Relaxed crystal structures

Sc(SO4)Cl (P4/nmm), relaxed in r2SCAN+rVV10:
{"group": "P4/nmm", "origin": 2, "cell": {"a": 6.509, "c": 4.985}, "sites": [["Sc", "2c", 0.25, 0.25, 0.1956], ["S", "2a", 0.75, 0.25, 0], ["Cl", "2c", 0.25, 0.25, 0.6856], ["O", "8i", 0.25, 0.5673, 0.1742]]}

ScOCl (P-6m2), relaxed in r2SCAN+rVV10:
{"group": "P-6m2", "cell": {"a": 3.505, "c": 4.981}, "sites": [["Sc", "1a", 0, 0, 0], ["O", "1c", "1/3", "2/3", 0], ["Cl", "1b", 0, 0, 0.5]]}

Sc(SO4)Cl (Pnma), relaxed in r2SCAN+rVV10:
{"group": "Pnma", "cell": {"a": 8.727, "b": 6.489, "c": 7.693}, "sites": [["Sc", "4c", 0.1381, 0.25, 0.2325], ["Cl", "4c", 0.8966, 0.25, 0.4042], ["S", "4c", 0.8723, 0.25, 0.9025], ["O", "4c", 0.745, 0.25, 0.0281], ["O", "4c", 0.0203, 0.25, -0.0049], ["O", "8d", 0.8615, 0.0673, 0.7905]]}

Sc2(SO4)3 (R-3c), relaxed in r2SCAN+rVV10:
{"group": "R-3c", "cell": {"a": 8.813, "c": 21.949}, "sites": [["Sc", "12c", 0, 0, 0.1408], ["S", "18e", 0.2877, 0, 0.25], ["O", "36f", 0.1853, 0.9855, 0.1952], ["O", "36f", 0.2043, 0.1765, 0.0867]]}

ScOCl (Cmcm), relaxed in r2SCAN+rVV10:
{"group": "Cmcm", "cell": {"a": 3.454, "b": 17.195, "c": 3.941}, "sites": [["Sc", "4c", 0, 0.6952, 0.25], ["O", "4c", 0, 0.2681, 0.25], ["Cl", "4c", 0, 0.09, 0.25]]}
